Relaxed surfaces of GaO2Li (Pmc21)

Miller indices refer to the conventional cell with roughly a = 3.1 Å, b = 5.5 Å, c = 5.0 Å. A slab's termination, or an adsorbate's site, needn't be the most stable one. Unless it was free, the lattice is the bulk crystal's, which may come from another functional.

A (010) slab (6 Ga, 6 Li and 12 O atoms), relaxed in r2SCAN+rVV10:
24
Lattice="3.0781 0 0 0 4.9809 0 0 0 28.7018" pbc="T T F"
O 1.539 0.586 7.117
Li 1.539 2.455 7.171
Ga 0 0.026 7.941
O 0 3.143 8.039
O 0 0.652 9.702
Ga 0 2.498 9.792
O 1.539 3.062 10.649
Li 1.539 0.038 10.704
Li 1.539 2.525 12.514
O 1.539 0.567 12.57
Ga 0 0.013 13.436
O 0 3.143 13.525
O 0 0.653 15.177
Ga 0 2.503 15.265
O 1.539 3.057 16.132
Li 1.539 0.035 16.188
Li 1.539 2.528 17.998
O 1.539 0.571 18.053
Ga 0 0.007 18.91
O 0 3.142 19
O 0 0.653 20.663
Ga 0 2.516 20.761
Li 1.539 4.945 21.53
O 1.539 3.077 21.585

A (010) slab (8 Ga, 8 Li and 16 O atoms), relaxed in r2SCAN+rVV10 with the first 12 atoms held:
32
Lattice="3.0781 0 0 0 4.9809 0 0 0 34.1846" pbc="T T F"
Ga 0 0.01 13.436
O 0 3.141 13.527
O 0 0.65 15.175
Ga 0 2.5 15.266
O 1.539 3.054 16.134
Li 1.539 0.032 16.189
Li 1.539 2.522 17.996
O 1.539 0.563 18.05
Ga 0 0.01 18.919
O 0 3.141 19.009
O 0 0.65 20.658
Ga 0 2.5 20.749
O 1.539 0.586 7.117
Li 1.539 2.455 7.171
Ga 0 0.026 7.941
O 0 3.143 8.039
O 0 0.652 9.702
Ga 0 2.498 9.792
O 1.539 3.062 10.649
Li 1.539 0.038 10.704
Li 1.539 2.525 12.514
O 1.539 0.567 12.57
O 1.539 3.057 21.615
Li 1.539 0.035 21.671
O 1.539 0.571 23.536
Li 1.539 2.528 23.481
Ga 0 0.007 24.392
O 0 3.142 24.482
O 0 0.653 26.146
Ga 0 2.516 26.244
Li 1.539 4.946 27.013
O 1.539 3.077 27.068
